Relaxed structures: AlOCl on SbI3

In the stack, the two sheets are strained by up to about 3% to share a cell.

The stack (Al34Cl34I24O34Sb8), relaxed in r2SCAN+rVV10:
134
Lattice="12.969 0 0 -0.4926 14.8184 0 0 0 26.1211" pbc="T T F"
I 2.184 1.241 7.01
I 6.48 1.18 7.004
I 10.723 1.271 6.992
I -0.128 4.884 7.004
I 8.545 4.948 7.01
I 4.114 4.973 6.991
I 1.937 8.65 7.009
I 6.233 8.588 7.004
I 10.475 8.68 6.993
I -0.375 12.292 7.005
I 3.869 12.382 6.99
I 8.298 12.357 7.01
Sb 4.327 0.012 8.773
Sb 2.035 3.695 8.776
Sb 10.687 3.714 8.779
Sb 4.081 7.42 8.779
Sb 8.396 7.399 8.779
Sb 1.79 11.103 8.773
Sb 10.441 11.126 8.778
Sb 8.15 14.806 8.781
I 4.175 2.454 10.539
I 10.539 6.176 10.543
I 3.939 9.868 10.545
I 12.605 9.942 10.539
I 1.754 13.547 10.541
I 8.612 2.438 10.575
I 12.846 2.53 10.555
I 2 6.138 10.562
I 6.24 6.222 10.55
I 8.358 9.846 10.573
I 6.005 13.635 10.557
I 10.288 13.581 10.555
Cl 8.305 0.602 14.125
Cl 11.327 1.478 14.123
Cl 1.387 2.349 14.129
Cl 4.407 3.226 14.14
Cl 7.425 4.094 14.123
Cl 10.449 4.957 14.135
Cl 0.499 5.836 14.126
Cl 3.53 6.71 14.128
Cl 6.551 7.585 14.132
Cl 9.574 8.449 14.126
Cl 12.592 9.316 14.142
Cl 2.64 10.198 14.132
Cl 5.67 11.066 14.121
Cl 8.691 11.939 14.124
Cl 11.718 12.807 14.125
Cl 1.767 13.682 14.149
Cl 4.784 14.555 14.128
Al 6.795 0.169 15.796
Al 9.818 1.041 15.796
Al 12.839 1.914 15.797
Al 2.892 2.785 15.803
Al 5.917 3.657 15.799
Al 8.938 4.528 15.799
Al 11.96 5.4 15.799
Al 2.015 6.271 15.799
Al 5.037 7.144 15.799
Al 8.059 8.016 15.797
Al 11.079 8.885 15.801
Al 1.136 9.758 15.803
Al 4.158 10.631 15.797
Al 7.18 11.502 15.796
Al 10.203 12.372 15.795
Al 0.255 13.244 15.803
Al 3.281 14.119 15.804
O 0.309 0.17 16.239
O 3.333 1.042 16.241
O 6.356 1.913 16.238
O 9.377 2.784 16.238
O 12.401 3.657 16.238
O 2.453 4.528 16.239
O 5.477 5.4 16.239
O 8.499 6.272 16.239
O 11.521 7.143 16.241
O 1.576 8.015 16.238
O 4.597 8.887 16.239
O 7.62 9.759 16.239
O 10.642 10.629 16.238
O 0.695 11.501 16.24
O 3.721 12.374 16.239
O 6.741 13.244 16.238
O 9.766 14.117 16.238
O 8.305 0.605 17.013
O 11.329 1.478 17.011
O 1.381 2.349 17.013
O 4.404 3.22 17.016
O 7.426 4.092 17.012
O 10.45 4.964 17.016
O 0.504 5.836 17.012
O 3.526 6.707 17.014
O 6.547 7.579 17.014
O 9.572 8.452 17.013
O 12.594 9.322 17.016
O 2.648 10.194 17.015
O 5.67 11.066 17.01
O 8.693 11.937 17.011
O 11.714 12.809 17.012
O 1.769 13.681 17.02
O 4.791 14.553 17.014
Al 1.821 0.606 17.454
Al 4.844 1.478 17.454
Al 7.865 2.348 17.453
Al 10.888 3.221 17.454
Al 0.941 4.093 17.454
Al 3.966 4.963 17.454
Al 6.987 5.837 17.453
Al 10.011 6.708 17.454
Al 0.063 7.578 17.454
Al 3.088 8.45 17.453
Al 6.109 9.323 17.454
Al 9.132 10.195 17.454
Al 12.154 11.064 17.453
Al 2.209 11.938 17.454
Al 5.23 12.81 17.453
Al 8.254 13.68 17.453
Al 11.276 14.553 17.453
Cl 0.309 0.171 19.122
Cl 3.333 1.042 19.122
Cl 6.354 1.917 19.122
Cl 9.378 2.786 19.122
Cl 12.399 3.656 19.121
Cl 2.453 4.528 19.122
Cl 5.477 5.401 19.122
Cl 8.498 6.272 19.121
Cl 11.522 7.142 19.123
Cl 1.575 8.016 19.12
Cl 4.598 8.887 19.122
Cl 7.621 9.759 19.122
Cl 10.644 10.633 19.122
Cl 0.695 11.502 19.122
Cl 3.72 12.371 19.122
Cl 6.741 13.243 19.121
Cl 9.764 14.117 19.121
